Relaxed structures from a DFT study of H on C's site in SiC (P63mc)

They can include metastable forms and reference structures, such as a clean host or a free molecule. Learned potentials proposed many of the starting structures, and made any amorphous part.

A periodic cell (C47HSi48, charge -1), relaxed in r2SCAN:
96
Lattice="0 0 10.0772 9.2335 5.3309 0 0 10.6619 0" pbc="T T T"
Si 0.004 5.321 0.004
Si 3.088 5.331 0.008
Si 6.156 5.323 0.01
Si 1.539 7.993 0.006
Si 4.621 7.995 0.004
Si 3.078 10.658 0.003
Si 6.16 10.65 0.006
Si 4.628 13.324 0.009
Si 7.702 13.318 0.003
C 1.563 2.672 1.837
C 9.224 15.96 1.847
C 0.002 5.319 1.892
C 3.08 5.333 1.895
C 6.153 5.322 1.892
C 1.536 7.998 1.899
C 4.617 7.99 1.891
C 7.675 7.988 1.851
C 6.164 10.645 1.898
C 3.076 10.657 1.892
C 4.625 13.316 1.896
C 7.695 13.316 1.89
Si 9.23 7.091 2.43
Si 3.071 1.778 2.522
Si 1.544 4.426 2.521
Si 4.615 4.434 2.525
Si 3.074 7.112 2.527
Si 6.157 7.098 2.531
Si 7.706 9.732 2.524
Si 1.517 9.79 2.524
Si 4.614 9.764 2.525
Si 6.162 12.42 2.526
Si 9.231 12.428 2.525
Si 7.692 15.095 2.528
H 0.55 2.097 3.959
C 4.601 4.426 4.418
C 1.566 4.463 4.413
C 3.055 7.146 4.419
C 6.125 7.082 4.419
C 7.758 9.631 4.418
C 4.605 9.765 4.418
C 1.454 9.887 4.418
C 3.106 12.444 4.416
C 6.179 12.384 4.419
C 9.225 12.422 4.418
C 7.657 15.073 4.417
Si 0.013 5.29 5.034
Si 3.074 5.346 5.04
Si 6.129 5.31 5.034
Si 1.496 8.048 5.037
Si 4.612 7.994 5.04
Si 6.185 10.588 5.037
Si 3.054 10.682 5.034
Si 4.631 13.304 5.04
Si 7.694 13.311 5.039
Si 1.583 2.693 5.109
Si 9.073 5.51 5.066
Si 7.79 7.758 5.072
C 0.005 5.316 6.926
C 3.084 5.337 6.928
C 6.153 5.321 6.93
C 1.535 8 6.923
C 4.616 7.993 6.929
C 6.164 10.644 6.924
C 3.074 10.661 6.925
C 4.632 13.317 6.928
C 7.698 13.316 6.928
C 1.579 2.681 6.993
C 9.217 5.328 6.957
C 7.691 7.973 6.962
Si 1.536 0.889 7.561
Si 0.006 3.538 7.562
Si 3.107 3.562 7.572
Si 1.541 6.216 7.555
Si 4.621 6.219 7.561
Si 7.688 6.208 7.59
Si 3.077 8.884 7.556
Si 6.162 8.871 7.557
Si 4.622 11.54 7.554
Si 7.701 11.537 7.556
Si 6.164 14.208 7.561
Si 9.232 14.215 7.554
C 0.004 8.866 9.443
C 6.15 8.885 9.446
C 0.005 3.55 9.454
C 3.113 3.566 9.456
C 1.545 6.215 9.455
C 4.624 6.221 9.456
C 7.689 6.207 9.467
C 3.079 8.881 9.454
C 1.544 11.544 9.453
C 4.623 11.545 9.455
C 7.699 11.54 9.454
C 6.167 14.209 9.456
Si 1.56 2.67 10.055
Si 7.691 7.99 10.064
Si 0 10.647 10.062

A periodic cell (C47HSi48, atomic moments summing to 0.4 μB), relaxed in r2SCAN:
96
Lattice="0 0 10.0772 9.2335 5.3309 0 0 10.6619 0" pbc="T T T"
Si 0.005 5.323 0.001
Si 6.154 5.322 0.013
Si 1.542 7.994 0.011
Si 4.619 7.993 0.007
Si 3.08 10.658 0.001
Si 6.162 10.652 0.01
Si 7.7 13.319 0.007
C 1.593 2.688 1.813
C 0.006 5.323 1.891
C 3.09 5.338 1.887
C 6.156 5.323 1.895
C 1.54 8.003 1.902
C 4.625 7.993 1.893
C 7.699 7.987 1.881
C 6.169 10.647 1.902
C 0.002 10.657 1.881
C 3.081 10.659 1.891
C 4.636 13.321 1.887
C 7.703 13.323 1.894
Si 0.054 1.8 2.385
Si 1.555 4.445 2.502
Si 4.618 4.435 2.522
Si 0.002 7.101 2.526
Si 3.08 7.116 2.524
Si 6.159 7.094 2.53
Si 7.711 9.744 2.532
Si 1.529 9.79 2.532
Si 4.619 9.766 2.526
Si 3.094 12.44 2.502
Si 6.17 12.424 2.524
Si 7.691 15.101 2.53
H 0.564 2.106 3.878
C 4.596 4.422 4.416
C 1.558 4.462 4.401
C 3.055 7.138 4.417
C 6.108 7.07 4.42
C 7.742 9.647 4.428
C 4.602 9.762 4.419
C 1.461 9.866 4.427
C 3.106 12.435 4.401
C 6.174 12.39 4.417
C 9.223 12.42 4.42
C 7.644 15.067 4.42
Si 0.005 5.297 5.04
Si 3.075 5.349 5.038
Si 6.119 5.301 5.043
Si 1.498 8.03 5.047
Si 4.602 7.994 5.047
Si 6.171 10.599 5.046
Si 3.058 10.672 5.04
Si 4.635 13.304 5.038
Si 7.691 13.302 5.047
Si 1.625 2.712 5.052
Si 9.067 5.426 5.107
Si 7.704 7.793 5.109
C 1.549 2.664 6.934
C 0.002 5.317 6.927
C 3.077 5.332 6.923
C 6.148 5.318 6.935
C 1.531 7.998 6.931
C 4.612 7.99 6.934
C 6.16 10.642 6.931
C 3.073 10.658 6.927
C 4.624 13.314 6.923
C 7.694 13.313 6.934
C 9.212 5.319 6.979
C 7.681 7.971 6.98
Si 3.097 3.557 7.551
Si 1.538 6.215 7.558
Si 4.615 6.215 7.564
Si 7.68 6.202 7.602
Si 3.074 8.881 7.561
Si 6.15 8.874 7.571
Si 9.231 8.873 7.557
Si 1.534 11.541 7.556
Si 4.62 11.538 7.557
Si 7.697 11.536 7.562
Si 6.159 14.204 7.564
Si 9.229 14.204 7.571
C 0.008 3.547 9.448
C 3.107 3.562 9.434
C 1.544 11.548 9.447
C 1.544 6.217 9.456
C 4.624 6.219 9.457
C 7.69 6.208 9.479
C 0.004 8.873 9.462
C 3.08 8.881 9.457
C 6.154 8.881 9.462
C 4.625 11.543 9.456
C 7.7 11.541 9.457
C 6.166 14.209 9.457
Si 1.569 2.674 10.034
Si 3.087 5.332 10.075
Si 7.695 7.99 10.07
Si 0.002 10.653 10.07
Si 4.629 13.322 10.075

A periodic cell (C47HSi48, charge +2, atomic moments summing to 0.5 μB), relaxed in r2SCAN:
96
Lattice="0 0 10.0772 9.2335 5.3309 0 0 10.6619 0" pbc="T T T"
C 1.56 2.672 1.847
C 7.681 8.002 1.848
C 0.003 5.325 1.883
C 3.081 5.326 1.883
C 6.16 5.326 1.883
C 1.541 7.993 1.884
C 4.621 7.992 1.883
C 0.003 10.644 1.857
C 3.08 10.658 1.883
C 6.158 10.656 1.882
C 4.62 13.322 1.883
C 7.698 13.323 1.885
Si 0.003 1.781 2.312
Si 1.541 4.438 2.491
Si 4.619 4.437 2.506
Si 0.002 7.103 2.507
Si 3.08 7.104 2.502
Si 6.157 7.101 2.492
Si 1.541 9.77 2.495
Si 4.618 9.768 2.506
Si 7.696 9.768 2.491
Si 3.08 12.433 2.49
Si 6.158 12.432 2.502
Si 7.696 15.1 2.496
H 0.009 1.823 3.852
C 1.526 4.422 4.397
C 4.623 4.439 4.405
C 7.701 4.452 4.401
C 0.002 7.097 4.406
C 3.079 7.105 4.4
C 6.174 7.095 4.398
C 1.539 9.786 4.4
C 4.614 9.769 4.405
C 7.712 9.753 4.398
C 3.062 12.425 4.397
C 6.159 12.429 4.4
Si 0.002 5.328 5.043
Si 3.095 5.331 5.038
Si 6.156 5.322 5.044
Si 1.538 7.974 5.041
Si 4.603 8.001 5.038
Si 3.083 10.653 5.043
Si 6.141 10.662 5.039
Si 4.632 13.331 5.039
Si 7.699 13.302 5.039
Si 1.699 2.748 5.132
Si 7.542 8.076 5.131
Si 0.002 10.479 5.139
C 1.539 2.658 6.948
C 0.002 5.325 6.919
C 3.081 5.326 6.917
C 6.157 5.324 6.92
C 1.541 7.988 6.92
C 4.617 7.99 6.917
C 3.082 10.655 6.92
C 6.157 10.656 6.918
C 4.622 13.321 6.917
C 7.697 13.319 6.919
C 7.697 7.989 6.951
C 0.002 10.653 6.958
Si 0.002 3.566 7.565
Si 3.11 3.564 7.567
Si 1.544 6.212 7.558
Si 4.62 6.216 7.558
Si 7.683 6.203 7.567
Si 0.003 8.848 7.573
Si 3.079 8.877 7.558
Si 6.131 8.894 7.568
Si 1.557 11.533 7.566
Si 4.621 11.547 7.558
Si 7.695 11.543 7.558
Si 6.162 14.208 7.558
C 0.004 3.552 9.442
C 3.091 3.555 9.444
C 1.544 6.213 9.447
C 4.621 6.216 9.447
C 7.695 6.213 9.444
C 0.004 8.869 9.45
C 3.08 8.88 9.447
C 6.15 8.885 9.445
C 1.546 11.545 9.444
C 4.62 11.548 9.447
C 7.698 11.544 9.447
C 6.162 14.209 9.448
Si 1.553 2.667 10.038
Si 7.687 7.997 10.038
Si 0.003 10.646 10.042
Si 0.004 5.33 10.069
Si 3.083 5.33 10.071
Si 6.154 5.323 10.069
Si 1.546 7.987 10.072
Si 4.615 7.99 10.071
Si 3.085 10.654 10.069
Si 6.157 10.661 10.07
Si 4.625 13.322 10.071
Si 7.695 13.318 10.073

A periodic cell (C47HSi48, charge +3), relaxed in r2SCAN:
96
Lattice="0 0 10.0772 9.2335 5.3309 0 0 10.6619 0" pbc="T T T"
C 1.532 2.661 1.873
C 4.604 2.671 1.882
C 3.062 5.342 1.874
C 6.152 5.35 1.871
C 1.513 8.012 1.871
C 4.612 8.002 1.88
C 7.683 7.987 1.873
C 3.067 10.679 1.872
C 6.152 10.665 1.873
C 9.225 10.676 1.881
C 7.701 13.341 1.87
H 0.01 0.169 2.085
Si 3.075 1.791 2.531
Si 4.581 4.438 2.527
Si 1.527 4.47 2.523
Si 3.093 7.102 2.526
Si 6.14 7.121 2.529
Si 4.637 9.767 2.525
Si 7.691 9.797 2.525
Si 6.124 12.432 2.526
Si 9.225 12.438 2.532
Si 7.466 4.329 2.61
Si 9.226 7.281 2.581
Si 1.74 9.668 2.603
C 3.072 1.788 4.412
C 7.68 4.447 4.415
C 1.531 4.451 4.408
C 4.605 4.45 4.41
C 3.068 7.116 4.409
C 6.143 7.118 4.411
C 9.225 7.112 4.415
C 1.536 9.782 4.415
C 4.612 9.782 4.408
C 7.687 9.778 4.409
C 6.148 12.446 4.409
C 9.227 12.442 4.412
Si 1.55 2.685 5.04
Si 4.614 2.675 5.044
Si 3.067 5.34 5.042
Si 9.225 5.337 5.028
Si 6.12 5.357 5.047
Si 1.53 7.978 5.046
Si 4.605 8.008 5.042
Si 7.667 8.014 5.042
Si 3.098 10.687 5.045
Si 6.151 10.668 5.042
Si 9.226 10.662 5.042
Si 7.691 13.304 5.046
C 1.531 2.679 6.919
C 4.608 2.674 6.924
C 3.07 5.34 6.924
C 6.142 5.335 6.922
C 9.226 5.338 6.917
C 1.537 8.003 6.923
C 4.61 8.005 6.922
C 7.688 8.008 6.921
C 3.077 10.669 6.922
C 6.149 10.67 6.923
C 9.226 10.67 6.923
C 7.683 13.332 6.922
Si 1.555 0.911 7.506
Si 6.142 3.557 7.549
Si 7.666 6.24 7.506
Si 3.079 8.891 7.548
Si 9.227 8.9 7.549
Si 9.227 14.199 7.508
Si 3.075 3.568 7.553
Si 1.532 6.221 7.553
Si 4.602 6.232 7.552
Si 6.144 8.897 7.552
Si 4.619 11.563 7.553
Si 7.688 11.55 7.553
C 1.547 0.905 9.444
C 3.067 3.563 9.449
C 6.143 3.559 9.444
C 1.532 6.233 9.448
C 4.614 6.227 9.448
C 7.675 6.234 9.444
C 3.077 8.892 9.444
C 6.154 8.892 9.447
C 9.227 8.898 9.445
C 4.608 11.558 9.449
C 7.689 11.562 9.448
C 9.226 14.21 9.446
Si 9.227 5.342 9.672
Si 1.526 2.693 10.058
Si 4.6 2.671 10.066
Si 3.07 5.341 10.06
Si 6.133 5.324 10.053
Si 1.552 8.001 10.053
Si 4.618 8.002 10.065
Si 7.693 8.022 10.057
Si 3.085 10.656 10.054
Si 6.149 10.669 10.059
Si 9.226 10.677 10.067
Si 7.666 13.331 10.052

A periodic cell (C47HSi48, charge +3), relaxed in r2SCAN:
96
Lattice="0 0 10.0772 9.2335 5.3309 0 0 10.6619 0" pbc="T T T"
C 1.542 2.657 1.877
C 4.611 2.663 1.887
C 3.075 5.335 1.879
C 6.163 5.341 1.877
C 1.524 7.998 1.876
C 4.62 7.994 1.887
C 7.686 7.983 1.876
C 3.069 10.671 1.878
C 6.154 10.656 1.879
C 9.232 10.667 1.888
C 7.705 13.327 1.877
H 0.009 10.639 1.954
Si 3.083 1.781 2.538
Si 4.593 4.429 2.531
Si 1.539 4.472 2.531
Si 3.099 7.094 2.532
Si 6.146 7.111 2.536
Si 4.639 9.76 2.531
Si 7.693 9.8 2.532
Si 6.131 12.424 2.532
Si 9.232 12.43 2.537
Si 9.232 7.346 2.602
Si 1.731 9.661 2.597
Si 7.496 14.989 2.599
C 3.08 1.78 4.419
C 1.538 4.444 4.415
C 4.615 4.443 4.415
C 7.693 4.442 4.413
C 3.076 7.108 4.415
C 6.15 7.11 4.418
C 9.232 7.11 4.415
C 1.539 9.774 4.414
C 4.616 9.774 4.415
C 7.692 9.773 4.416
C 6.155 12.438 4.415
C 9.232 12.434 4.418
Si 0.001 0 5.028
Si 4.622 2.669 5.049
Si -0.001 5.325 5.049
Si 3.077 5.332 5.048
Si 1.537 7.971 5.05
Si 4.611 8 5.049
Si 3.1 10.677 5.05
Si 6.155 10.662 5.049
Si 1.563 2.679 5.05
Si 6.132 5.346 5.051
Si 7.668 8.008 5.051
Si 7.696 13.3 5.051
C 0 0.001 6.914
C 1.537 2.669 6.928
C 4.616 2.665 6.929
C 0 5.331 6.929
C 3.077 5.331 6.929
C 6.153 5.328 6.928
C 1.542 7.997 6.928
C 4.617 7.996 6.929
C 7.696 7.999 6.929
C 3.08 10.659 6.928
C 6.156 10.662 6.93
C 7.691 13.327 6.928
Si 1.555 0.898 7.52
Si 7.681 6.227 7.52
Si 0.001 8.869 7.519
Si 0.001 3.562 7.554
Si 3.083 3.558 7.557
Si 6.15 3.55 7.554
Si 1.54 6.214 7.556
Si 4.611 6.222 7.556
Si 3.085 8.882 7.554
Si 6.151 8.888 7.557
Si 7.695 11.544 7.557
Si 4.623 11.553 7.557
C 1.551 0.895 9.457
C 0 3.56 9.45
C 3.075 3.554 9.453
C 6.151 3.551 9.45
C 1.539 6.223 9.452
C 4.62 6.218 9.452
C 7.685 6.224 9.456
C 0 8.873 9.456
C 3.084 8.883 9.45
C 6.159 8.883 9.452
C 4.616 11.548 9.453
C 7.695 11.554 9.453
Si 0 -0.001 9.761
Si 1.534 2.686 10.059
Si 4.608 2.661 10.071
Si 0 5.339 10.072
Si 3.077 5.333 10.065
Si 6.14 5.317 10.059
Si 1.558 7.991 10.059
Si 4.623 7.992 10.072
Si 7.699 8.015 10.059
Si 3.093 10.648 10.06
Si 6.156 10.66 10.065
Si 7.675 13.321 10.06

A periodic cell (C47HSi48, charge +2, atomic moments summing to 0.5 μB), relaxed in r2SCAN:
96
Lattice="0 0 10.0772 9.2335 5.3309 0 0 10.6619 0" pbc="T T T"
Si 6.149 5.307 0.001
Si 4.635 7.983 0
Si 7.684 13.307 0.001
C 1.582 2.678 1.873
C 0.01 5.325 1.889
C 3.075 5.335 1.884
C 6.125 5.318 1.886
C 1.527 8.012 1.881
C 4.633 7.982 1.89
C 7.716 7.953 1.879
C 6.17 10.63 1.883
C 3.122 10.667 1.874
C 4.627 13.316 1.888
C 7.682 13.278 1.886
H 8.776 15.703 2.006
Si 4.595 4.428 2.528
Si 1.55 4.463 2.527
Si 3.099 7.1 2.53
Si 6.161 7.083 2.531
Si 4.656 9.746 2.527
Si 7.713 9.768 2.529
Si 3.104 12.438 2.527
Si 6.146 12.4 2.528
Si 9.228 12.428 2.533
Si 0.059 1.933 2.564
Si 1.72 9.717 2.569
Si 7.537 14.994 2.569
C 0.013 1.761 4.407
C 1.546 4.432 4.414
C 4.618 4.431 4.417
C 0.005 7.095 4.419
C 3.084 7.098 4.417
C 6.16 7.091 4.418
C 1.547 9.767 4.409
C 4.627 9.759 4.414
C 7.704 9.757 4.416
C 3.09 12.429 4.412
C 6.16 12.42 4.417
C 7.684 15.081 4.427
Si 1.567 2.662 5.042
Si 0.008 5.316 5.045
Si 3.084 5.32 5.047
Si 1.544 7.969 5.042
Si 4.624 7.985 5.046
Si 7.688 7.987 5.04
Si 6.165 10.647 5.046
Si 3.106 10.663 5.043
Si 4.629 13.317 5.045
Si 9.23 15.974 5.019
Si 6.146 5.321 5.051
Si 7.697 13.297 5.051
C 1.55 2.659 6.924
C 0.01 5.319 6.928
C 3.087 5.322 6.93
C 6.161 5.318 6.935
C 1.551 7.987 6.928
C 4.628 7.985 6.929
C 7.707 7.984 6.926
C 0.012 10.649 6.915
C 3.093 10.649 6.925
C 6.168 10.648 6.929
C 4.628 13.317 6.927
C 7.702 13.311 6.935
Si 7.695 6.211 7.526
Si 0.009 8.861 7.527
Si 1.566 11.548 7.518
Si 0.012 3.548 7.554
Si 3.095 3.548 7.555
Si 1.549 6.204 7.559
Si 4.623 6.211 7.561
Si 3.095 8.873 7.555
Si 6.164 8.875 7.558
Si 4.636 11.543 7.556
Si 7.706 11.532 7.561
Si 6.163 14.201 7.56
C 1.575 11.555 9.446
C 0.015 3.546 9.451
C 3.094 3.551 9.45
C 1.549 6.217 9.454
C 4.631 6.211 9.454
C 7.703 6.209 9.463
C 0.01 8.867 9.466
C 3.096 8.876 9.452
C 6.174 8.87 9.453
C 4.634 11.542 9.45
C 7.709 11.539 9.454
C 6.166 14.205 9.453
Si 0.03 10.66 9.799
Si 1.558 2.681 10.063
Si 0.012 5.326 10.076
Si 3.089 5.328 10.072
Si 1.566 7.987 10.068
Si 7.713 7.997 10.067
Si 3.113 10.645 10.063
Si 6.17 10.647 10.071
Si 4.627 13.316 10.076

A periodic cell (C47HSi48, charge +2, atomic moments summing to 0.5 μB), relaxed in r2SCAN:
96
Lattice="0 0 10.0772 9.2335 5.3309 0 0 10.6619 0" pbc="T T T"
Si 0.013 5.34 0
Si 6.156 5.319 0.001
Si 4.636 7.997 0
Si 4.625 13.328 -0.001
Si 7.683 13.32 0.004
C 1.585 2.698 1.872
C 0.013 5.334 1.89
C 6.154 5.33 1.889
C 3.086 5.35 1.884
C 1.521 8.016 1.883
C 4.632 7.992 1.891
C 7.713 7.976 1.879
C 6.16 10.64 1.884
C 3.099 10.675 1.874
C 4.626 13.327 1.889
C 7.676 13.278 1.89
H 8.877 15.595 2.095
Si 4.608 4.439 2.529
Si 1.556 4.477 2.527
Si 3.1 7.112 2.531
Si 6.166 7.098 2.534
Si 4.644 9.757 2.527
Si 7.709 9.784 2.53
Si 6.141 12.407 2.53
Si 9.224 12.432 2.536
Si 3.101 12.451 2.526
Si 0.059 1.955 2.556
Si 1.693 9.721 2.568
Si 7.551 14.984 2.59
C 0.011 1.775 4.403
C 1.547 4.447 4.414
C 4.616 4.443 4.418
C 0.001 7.106 4.422
C 3.08 7.113 4.418
C 6.16 7.107 4.42
C 1.536 9.78 4.407
C 4.623 9.77 4.413
C 7.702 9.771 4.417
C 3.088 12.441 4.411
C 6.157 12.429 4.42
C 7.677 15.09 4.443
Si 1.566 2.676 5.039
Si 0.008 5.327 5.047
Si 3.084 5.335 5.048
Si 9.225 5.327 5.024
Si 1.538 7.983 5.044
Si 4.62 7.997 5.048
Si 7.688 8.002 5.042
Si 3.1 10.674 5.038
Si 6.162 10.657 5.048
Si 4.628 13.329 5.045
Si 6.141 5.336 5.055
Si 7.693 13.306 5.059
C 0.009 0.004 6.918
C 1.55 2.672 6.921
C 0.01 5.334 6.93
C 3.087 5.337 6.931
C 6.159 5.332 6.937
C 1.547 8.003 6.931
C 4.627 7.999 6.931
C 7.708 7.997 6.929
C 3.092 10.662 6.919
C 6.168 10.66 6.931
C 4.627 13.329 6.928
C 7.701 13.324 6.941
Si 7.693 6.226 7.53
Si 0.007 8.878 7.534
Si 1.567 11.562 7.516
Si 0.014 3.561 7.553
Si 3.095 3.562 7.555
Si 1.549 6.22 7.559
Si 4.623 6.226 7.563
Si 3.093 8.887 7.555
Si 6.164 8.888 7.559
Si 7.705 11.545 7.564
Si 4.635 11.554 7.556
Si 6.161 14.215 7.562
C 3.095 3.564 9.448
C 1.58 11.572 9.438
C 0.018 3.561 9.45
C 1.552 6.23 9.455
C 4.635 6.224 9.457
C 7.703 6.226 9.466
C 0.009 8.89 9.473
C 3.095 8.888 9.452
C 6.175 8.884 9.454
C 4.634 11.553 9.451
C 7.709 11.552 9.457
C 6.165 14.216 9.455
Si 0.035 0.026 9.807
Si 1.56 2.694 10.062
Si 3.093 5.34 10.072
Si 1.563 8 10.069
Si 7.715 8.014 10.069
Si 3.11 10.659 10.061
Si 6.169 10.66 10.073

A periodic cell (C47HSi48, charge -1), relaxed in r2SCAN:
96
Lattice="0 0 10.0772 9.2335 5.3309 0 0 10.6619 0" pbc="T T T"
Si 6.176 5.33 0.004
Si 7.725 7.981 0.014
Si 0.11 10.534 0.131
C 1.536 8.022 1.837
C 3.126 10.69 1.831
C 1.571 2.726 1.871
C 4.621 2.683 1.866
C 0.002 5.348 1.867
C 6.093 5.346 1.874
C 3.07 5.365 1.866
C 4.623 8.009 1.864
C 7.714 8.018 1.889
C 6.153 10.662 1.866
C 7.667 13.29 1.861
Si 1.465 9.908 2.281
H 8.62 5.681 2.428
Si 3.081 1.797 2.482
Si 7.622 4.42 2.473
Si 1.542 4.474 2.495
Si 4.593 4.463 2.502
Si 3.073 7.145 2.484
Si 6.169 7.118 2.502
Si 4.617 9.781 2.484
Si 7.699 9.786 2.503
Si 6.145 12.433 2.495
Si 9.228 12.462 2.48
Si 0.06 1.822 2.572
C 1.481 9.825 4.286
C 3.073 1.8 4.382
C 7.667 4.441 4.407
C 1.539 4.466 4.394
C 4.606 4.462 4.399
C 3.073 7.136 4.38
C 6.161 7.122 4.402
C 4.606 9.786 4.381
C 7.689 9.791 4.401
C 6.146 12.448 4.39
C 9.224 12.453 4.378
C 0.006 1.837 4.463
Si 1.545 2.696 5.041
Si 4.613 2.682 5.012
Si 6.155 5.341 5.028
Si 3.074 5.358 5.014
Si 9.211 5.358 4.999
Si 1.523 8.037 4.962
Si 4.616 8.012 5.011
Si 7.697 8.019 5.046
Si 3.048 10.679 4.968
Si 6.147 10.674 5.014
Si 9.232 10.68 5.014
Si 7.684 13.338 5.015
C 1.554 2.678 6.924
C 4.624 2.675 6.901
C 0.005 5.337 6.902
C 3.089 5.342 6.901
C 6.171 5.343 6.929
C 1.546 8.012 6.867
C 4.626 8.004 6.9
C 7.7 7.996 6.94
C 0.008 10.662 6.901
C 3.071 10.666 6.876
C 6.16 10.662 6.901
C 7.695 13.326 6.902
Si 1.542 0.889 7.546
Si 3.091 3.564 7.545
Si 6.166 3.56 7.542
Si 1.549 6.231 7.519
Si 4.628 6.229 7.542
Si 0.009 8.884 7.523
Si 3.083 8.892 7.518
Si 6.164 8.887 7.549
Si 4.622 11.555 7.518
Si 7.7 11.553 7.536
Si 0.012 3.56 7.55
Si 7.731 6.209 7.587
C 0.016 3.552 9.443
C 3.097 3.557 9.437
C 1.558 6.206 9.414
C 4.637 6.224 9.431
C 0.024 8.832 9.395
C 3.094 8.888 9.417
C 6.178 8.874 9.44
C 1.567 11.544 9.434
C 7.706 11.541 9.427
C 4.648 11.557 9.411
C 6.174 14.219 9.435
C 7.762 6.184 9.528
Si 1.555 7.975 10.036
Si 3.115 10.676 10.035
Si 1.554 2.66 10.066
Si 0.013 5.329 10.056
Si 3.094 5.334 10.057
Si 4.63 7.999 10.056
Si 6.171 10.656 10.057
Si 4.634 13.331 10.056
Si 7.709 13.319 10.054

A periodic cell (C91HSi92, charge +3), relaxed in r2SCAN:
184
Lattice="1.5389 7.9964 10.0772 10.7724 7.9964 0 -9.2335 10.6619 0" pbc="T T T"
C 1.546 2.648 1.874
C 0 5.328 1.883
C 3.079 5.327 1.882
C -4.618 7.995 1.884
C -1.539 7.995 1.884
C 1.539 7.996 1.885
C 4.616 7.999 1.882
C 7.702 8.008 1.873
C 9.234 10.636 1.875
C -6.165 10.672 1.876
C -3.078 10.666 1.881
C 0 10.662 1.885
C 3.076 10.664 1.885
C 6.156 10.661 1.885
C -4.617 13.325 1.884
C -1.536 13.325 1.881
C 1.537 13.332 1.885
C 4.611 13.33 1.882
C 7.692 13.32 1.882
C -3.078 15.991 1.883
C 0.013 15.996 1.874
C 3.056 16.006 1.875
H 1.674 18.725 2.12
Si -1.541 4.465 2.523
Si 1.542 4.467 2.522
Si -3.072 7.106 2.518
Si 0 7.113 2.515
Si 3.072 7.109 2.517
Si 6.12 7.094 2.525
Si -4.59 9.762 2.526
Si -1.536 9.771 2.517
Si 1.539 9.773 2.515
Si 4.611 9.777 2.517
Si 7.68 9.783 2.533
Si -6.139 12.446 2.531
Si -3.078 12.437 2.521
Si 0.002 12.434 2.519
Si 3.075 12.437 2.518
Si 6.152 12.439 2.52
Si -4.62 15.1 2.519
Si -1.567 15.079 2.527
Si 1.539 15.088 2.534
Si 4.636 15.091 2.526
Si 10.781 9.96 2.593
Si -0.226 17.64 2.614
Si 3.24 17.685 2.592
C 1.538 4.439 4.41
C -0.002 7.105 4.412
C 3.077 7.106 4.412
C -4.618 9.774 4.412
C -1.541 9.773 4.409
C 1.537 9.773 4.413
C 4.615 9.774 4.41
C 7.69 9.774 4.415
C -6.152 12.44 4.415
C -3.078 12.439 4.412
C -0.001 12.44 4.41
C 3.076 12.441 4.41
C 6.153 12.44 4.411
C 9.23 12.435 4.41
C -4.614 15.104 4.41
C -1.539 15.103 4.412
C 1.538 15.102 4.415
C 4.614 15.106 4.412
C 7.691 15.103 4.409
C -3.078 17.768 4.41
C -0.005 17.767 4.418
C 3.077 17.77 4.417
C 1.539 20.434 4.416
Si -0.004 5.33 5.03
Si -1.544 7.997 5.026
Si 1.536 7.997 5.021
Si 4.614 7.999 5.028
Si -3.074 10.663 5.037
Si -0.003 10.663 5.026
Si 3.076 10.665 5.026
Si 6.144 10.668 5.039
Si -4.608 13.33 5.042
Si -1.539 13.32 5.04
Si 1.538 13.317 5.039
Si 4.614 13.324 5.038
Si 7.687 13.33 5.037
Si -6.15 15.991 5.029
Si -3.08 15.989 5.042
Si 6.157 15.991 5.041
Si 1.54 18.657 5.047
Si 9.212 10.67 5.051
Si 0.002 15.963 5.058
Si 3.075 15.97 5.054
Si -1.563 18.674 5.056
Si 4.636 18.671 5.053
Si 3.099 21.331 5.052
C 1.538 7.995 6.938
C -3.08 10.663 6.925
C -0.003 10.669 6.919
C 3.078 10.67 6.919
C 6.154 10.663 6.925
C -4.616 13.327 6.926
C -1.539 13.329 6.926
C 1.538 13.329 6.924
C 4.616 13.329 6.924
C 7.692 13.326 6.923
C 10.766 13.32 6.919
C -6.151 15.986 6.92
C -3.077 15.992 6.925
C 0 15.994 6.929
C 3.077 15.995 6.927
C 6.154 15.994 6.925
C 9.224 15.99 6.919
C -4.61 18.656 6.919
C -1.539 18.657 6.929
C 1.537 18.656 6.916
C 4.615 18.658 6.927
C 0 21.321 6.926
C 3.076 21.321 6.927
Si -0.028 8.9 7.501
Si 3.103 8.901 7.503
Si 1.537 11.557 7.546
Si 9.225 14.213 7.544
Si -7.695 16.851 7.503
Si -4.612 16.878 7.548
Si -1.545 11.555 7.553
Si 4.62 11.557 7.553
Si 7.691 11.551 7.556
Si -3.077 14.214 7.556
Si -0.001 14.212 7.558
Si 3.077 14.214 7.557
Si 6.153 14.217 7.554
Si -1.541 16.879 7.56
Si 1.539 16.878 7.561
Si 4.618 16.88 7.559
Si 7.687 16.885 7.552
Si -0.001 19.546 7.559
Si 3.079 19.544 7.559
Si 6.157 19.548 7.558
Si -3.076 19.552 7.555
Si 1.537 22.206 7.555
Si 4.621 22.205 7.556
C 3.094 8.894 9.443
C 4.615 11.548 9.45
C 1.538 11.552 9.445
C -3.078 14.215 9.45
C 3.078 14.217 9.45
C 6.154 14.215 9.449
C 9.229 14.213 9.444
C -4.615 16.879 9.446
C 1.54 16.883 9.45
C 4.617 16.882 9.45
C 7.696 16.88 9.45
C 10.754 16.889 9.444
C 0.001 19.547 9.448
C 3.076 19.548 9.449
C -1.54 22.21 9.449
C 1.538 22.215 9.45
C 3.076 24.858 9.444
C -1.538 11.547 9.451
C -0.001 14.216 9.45
C -1.539 16.882 9.45
C -3.081 19.546 9.451
C 6.155 19.547 9.451
C 4.615 22.215 9.451
Si 1.538 7.996 9.632
Si 0.003 10.68 10.057
Si 3.074 10.682 10.057
Si -1.539 13.329 10.069
Si 1.539 13.336 10.068
Si 4.615 13.33 10.068
Si 7.684 13.322 10.067
Si -3.07 15.987 10.07
Si 0.002 15.994 10.073
Si 3.078 15.995 10.073
Si 6.151 15.992 10.068
Si 9.216 15.978 10.054
Si -4.601 18.644 10.059
Si -1.536 18.657 10.07
Si 1.54 18.657 10.075
Si 4.616 18.658 10.074
Si 7.692 18.659 10.072
Si -3.078 21.323 10.072
Si -0.003 21.32 10.069
Si 3.077 21.321 10.074
Si 6.158 21.322 10.071
Si 1.517 23.982 10.055
Si 4.635 23.983 10.059
